Relaxed structures: P4/mbm KAlF4(001) on P2/c ScNbO4(010)

1 cell of KAlF4(001) on 1 of ScNbO4(010), with [010] along [100]; the film is strained by +2.3% and −3.5% in the plane and +0.5% along its normal. The learned potential PET-MAD placed the film on the substrate, for up to three pairs of terminations. DFT then relaxed up to 6 Å on each side of the interface, with the rest of the substrate held and the rest of the film rigid, and the same atoms of each slab alone.

The interface (6 Al, 24 F, 6 K, 8 Nb, 32 O and 8 Sc atoms), relaxed in r2SCAN+rVV10:
84
Lattice="4.8177 0 0 0.1017 5.0879 0 0 0 56" pbc="T T F"
O 3.614 2.811 7.6
O 1.344 4.837 7.599
Sc 4.837 1.281 8.252
Nb 2.477 3.823 8.661
O 3.496 0.254 9.235
O 1.362 2.305 9.24
O 3.542 2.808 10.373
O 1.423 4.832 10.372
Nb 2.436 1.275 10.879
Sc 0.078 3.816 11.567
O 3.683 0.456 12.008
O 1.183 2.088 12.009
O 3.739 3.017 13.261
O 1.231 4.614 13.261
Sc 0.025 1.272 13.656
Nb 2.485 3.816 14.412
O 3.47 0.313 14.859
O 1.399 2.231 14.859
O 3.521 2.857 16.05
O 1.45 4.775 16.05
Nb 2.434 1.272 16.497
Sc 0.076 3.816 17.253
O 3.688 0.473 17.648
O 1.181 2.071 17.648
O 3.739 3.017 18.933
O 1.231 4.614 18.933
Sc 0.025 1.272 19.328
Nb 2.485 3.816 20.084
O 3.47 0.313 20.531
O 1.399 2.231 20.531
O 3.521 2.857 21.723
O 1.45 4.775 21.723
Nb 2.434 1.272 22.17
Sc 0.076 3.816 22.926
O 3.688 0.473 23.321
O 1.181 2.071 23.321
O 3.741 3.009 24.597
O 1.231 4.62 24.601
Sc 0.025 1.271 25.013
Nb 2.483 3.809 25.737
O 3.475 0.287 26.199
O 1.405 2.241 26.196
O 3.565 2.823 27.391
O 1.427 4.783 27.404
Nb 2.452 1.258 27.904
Sc 0.082 3.799 28.458
O 3.614 0.31 28.984
O 1.282 2.214 28.971
K 0.184 1.214 31.228
F 2.603 1.473 31.833
F 4.855 3.765 31.756
F 1.668 4.849 33.378
Al 0.159 3.849 33.549
F 4.014 0.335 33.566
Al 2.523 1.317 33.578
F 1.01 2.271 33.585
F 3.453 2.884 33.773
F 2.463 1.179 35.336
F 0.291 3.93 35.318
K 0.144 1.276 36.647
K 2.604 3.819 36.645
F 2.555 1.276 37.952
F 0.193 3.82 37.953
F 4.055 0.314 39.724
Al 2.552 1.275 39.724
F 1.048 2.236 39.722
F 3.475 2.854 39.722
Al 0.194 3.819 39.724
F 1.73 4.786 39.722
F 2.551 1.276 41.496
F 0.196 3.818 41.495
K 0.144 1.276 42.802
K 2.604 3.819 42.801
F 2.552 1.271 44.125
F 0.186 3.824 44.11
F 4.036 0.296 45.892
Al 2.544 1.273 45.901
F 1.05 2.246 45.871
F 3.468 2.852 45.891
Al 0.188 3.816 45.88
F 1.724 4.781 45.892
F 2.536 1.28 47.676
F 0.192 3.811 47.656
K 2.6 3.823 48.352

The strained slab of P4/mbm KAlF4(001) alone (6 Al, 24 F and 6 K atoms), relaxed in r2SCAN+rVV10:
36
Lattice="4.8177 0 0 0.1017 5.0879 0 0 0 30.24" pbc="T T F"
K 0.185 1.216 6.523
F 2.602 1.427 7.196
F 4.874 3.762 7.179
F 1.69 4.834 8.793
F 4.034 0.337 8.946
Al 0.171 3.838 8.94
Al 2.535 1.301 8.961
F 1.024 2.253 8.961
F 3.46 2.866 9.144
F 2.483 1.177 10.724
F 0.288 3.91 10.709
K 0.157 1.265 12.034
K 2.617 3.808 12.032
F 2.567 1.265 13.339
F 0.206 3.809 13.339
F 4.068 0.303 15.11
Al 2.565 1.265 15.111
F 1.06 2.226 15.109
F 3.487 2.843 15.109
Al 0.207 3.808 15.11
F 1.743 4.775 15.109
F 2.564 1.265 16.883
F 0.209 3.808 16.882
K 0.157 1.265 18.189
K 2.617 3.808 18.187
F 2.565 1.26 19.511
F 0.199 3.813 19.497
F 4.049 0.286 21.279
Al 2.557 1.263 21.288
F 1.063 2.235 21.258
F 3.48 2.841 21.278
Al 0.201 3.806 21.267
F 1.737 4.771 21.278
F 0.204 3.8 23.043
F 2.549 1.269 23.063
K 2.613 3.813 23.738
